Relaxed structures: Fm-3m Mg2Sn(111) on Fm-3m TbN(100)

3 cells of Mg2Sn(111) on 5 of TbN(100), with [10-1] along [001]; the film is strained by +3.2% and −0.7% in the plane and −0.4% along its normal. The learned potential PET-MAD placed the film on the substrate, for up to three pairs of terminations. DFT then relaxed up to 6 Å on each side of the interface, with the rest of the substrate held and the rest of the film rigid, and the same atoms of each slab alone.

The interface (36 Mg, 45 N, 18 Sn and 45 Tb atoms), relaxed in r2SCAN+rVV10:
144
Lattice="3.4758 3.4758 0 -10.4274 6.9516 0 0 0 56" pbc="T T F"
N -1.743 1.734 6.535
N 1.733 1.734 6.535
Tb -3.476 3.474 6.501
Tb 0 3.474 6.501
N -5.219 5.21 6.535
N -1.743 5.21 6.535
Tb -6.952 6.95 6.501
Tb -3.476 6.95 6.501
N -5.219 8.686 6.535
Tb -6.952 10.425 6.501
Tb -1.734 1.739 8.874
N -3.481 3.474 8.857
N -0.006 3.474 8.857
N 3.47 3.474 8.857
Tb -5.21 5.214 8.874
Tb -1.734 5.214 8.874
N -6.957 6.95 8.857
N -3.481 6.95 8.857
Tb -8.686 8.69 8.874
Tb -5.21 8.69 8.874
Tb 0 0 11.317
N -1.738 1.738 11.317
N 1.738 1.738 11.317
Tb -3.476 3.476 11.317
Tb 0 3.476 11.317
N -5.214 5.214 11.317
N -1.738 5.214 11.317
Tb -6.952 6.952 11.317
Tb -3.476 6.952 11.317
N -5.214 8.69 11.317
N 0 0 13.775
Tb -1.738 1.738 13.775
Tb 1.738 1.738 13.775
N -3.476 3.476 13.775
N 0 3.476 13.775
Tb -5.214 5.214 13.775
Tb -1.738 5.214 13.775
N -6.952 6.952 13.775
N -3.476 6.952 13.775
Tb -5.214 8.69 13.775
Tb 0 0 16.233
N -1.738 1.738 16.233
N 1.738 1.738 16.233
Tb -3.476 3.476 16.233
Tb 0 3.476 16.233
N -5.214 5.214 16.233
N -1.738 5.214 16.233
Tb -6.952 6.952 16.233
Tb -3.476 6.952 16.233
N -5.214 8.69 16.233
N 0 0 18.69
Tb -1.738 1.738 18.69
Tb 1.738 1.738 18.69
N -3.476 3.476 18.69
N 0 3.476 18.69
Tb -5.214 5.214 18.69
Tb -1.738 5.214 18.69
N -6.952 6.952 18.69
N -3.476 6.952 18.69
Tb -5.214 8.69 18.69
Tb 0 0 21.148
N -1.738 1.738 21.148
N 1.738 1.738 21.148
Tb -3.476 3.476 21.148
Tb 0 3.476 21.148
N -5.214 5.214 21.148
N -1.738 5.214 21.148
Tb -6.952 6.952 21.148
Tb -3.476 6.952 21.148
N -5.214 8.69 21.148
Tb -5.216 5.216 23.55
N -3.462 3.461 23.603
Tb -1.742 5.218 23.573
N -6.96 6.96 23.609
N -3.482 6.957 23.594
Tb -5.21 8.685 23.599
N -0.02 0.02 23.703
Tb -1.734 1.734 23.651
N 0.022 3.453 23.713
Tb -8.677 8.677 23.661
N -5.189 5.191 25.836
N -1.757 5.233 25.839
N -5.199 8.676 25.898
Tb -3.554 3.554 25.99
Tb -6.849 6.848 26.025
Tb -3.467 6.941 25.97
Tb -0.089 3.565 26.064
Tb -6.877 10.352 26.114
N -1.805 1.804 26.169
N -8.61 8.61 26.212
Mg -1.98 1.978 28.282
Mg -8.376 8.376 28.311
Sn -1.353 4.826 29.21
Sn -6.137 6.134 29.346
Mg -3.357 6.827 29.464
Sn -0.26 0.261 29.562
Mg -3.948 3.945 30.353
Mg 0.484 2.993 30.516
Mg -5.354 8.829 30.466
Mg -1.401 4.872 32.31
Mg -6.059 6.054 32.293
Mg -0.25 0.245 32.444
Sn 0.537 2.936 33.357
Sn -4.098 4.095 33.357
Sn -5.256 8.729 33.357
Mg -2.16 2.156 34.319
Mg -3.318 6.79 34.319
Mg -7.953 7.949 34.319
Mg 0.528 2.946 36.269
Mg -4.106 4.104 36.269
Mg -5.265 8.739 36.269
Sn -2.167 2.164 37.231
Sn -3.325 6.798 37.231
Sn -7.96 7.957 37.231
Mg -0.229 0.225 38.192
Mg -1.387 4.859 38.192
Mg -6.022 6.018 38.192
Mg -2.175 2.173 40.142
Mg -3.334 6.808 40.142
Mg -7.968 7.966 40.142
Sn -0.236 0.233 41.104
Sn -1.394 4.867 41.104
Sn -6.029 6.026 41.104
Mg 0.544 2.928 42.066
Mg -4.091 4.087 42.066
Mg -5.249 8.721 42.066
Mg -0.244 0.242 44.016
Mg -1.403 4.877 44.016
Mg -6.037 6.035 44.016
Sn 0.537 2.936 44.978
Sn -4.098 4.095 44.978
Sn -5.256 8.729 44.978
Mg -2.154 2.151 45.975
Mg -3.313 6.786 45.975
Mg -7.947 7.944 45.975
Mg 0.538 2.935 47.862
Mg -4.096 4.093 47.862
Mg -5.254 8.728 47.862
Sn -2.167 2.158 48.945
Sn -3.326 6.793 48.945
Sn -7.96 7.951 48.945
Mg -0.224 0.218 49.562
Mg -1.383 4.853 49.562
Mg -6.017 6.011 49.562

The strained slab of Fm-3m Mg2Sn(111) alone (36 Mg and 18 Sn atoms), relaxed in r2SCAN+rVV10:
54
Lattice="3.4758 3.4758 0 -10.4274 6.9516 0 0 0 34.56" pbc="T T F"
Mg -2.168 2.157 6.888
Mg -3.326 6.79 6.887
Mg -7.962 7.947 6.891
Sn -0.227 0.214 7.503
Sn -1.385 4.848 7.505
Sn -6.019 6.006 7.504
Mg 0.55 2.916 8.584
Mg -4.082 4.074 8.584
Mg -5.242 8.708 8.584
Mg -0.225 0.226 10.467
Mg -1.384 4.861 10.469
Mg -6.018 6.019 10.469
Sn 0.555 2.917 11.468
Sn -4.079 4.076 11.468
Sn -5.237 8.71 11.468
Mg -2.141 2.137 12.43
Mg -3.3 6.771 12.43
Mg -7.934 7.93 12.43
Mg 0.547 2.926 14.38
Mg -4.088 4.085 14.38
Mg -5.246 8.719 14.38
Sn -2.148 2.145 15.342
Sn -3.307 6.779 15.342
Sn -7.941 7.938 15.342
Mg -0.21 0.206 16.303
Mg -1.369 4.84 16.303
Mg -6.003 5.999 16.303
Mg -2.157 2.154 18.253
Mg -3.315 6.788 18.253
Mg -7.95 7.947 18.253
Sn -0.217 0.214 19.215
Sn -1.375 4.848 19.215
Sn -6.01 6.007 19.215
Mg 0.562 2.909 20.177
Mg -4.072 4.068 20.177
Mg -5.231 8.702 20.177
Mg -0.226 0.223 22.127
Mg -1.384 4.857 22.127
Mg -6.019 6.016 22.127
Sn 0.555 2.917 23.089
Sn -4.079 4.076 23.089
Sn -5.237 8.71 23.089
Mg -2.136 2.132 24.086
Mg -3.294 6.766 24.086
Mg -7.929 7.925 24.086
Mg 0.557 2.916 25.973
Mg -4.077 4.074 25.973
Mg -5.236 8.709 25.973
Sn -2.148 2.139 27.056
Sn -3.307 6.774 27.056
Sn -7.941 7.932 27.056
Mg -0.205 0.199 27.673
Mg -1.364 4.834 27.673
Mg -5.998 5.992 27.673
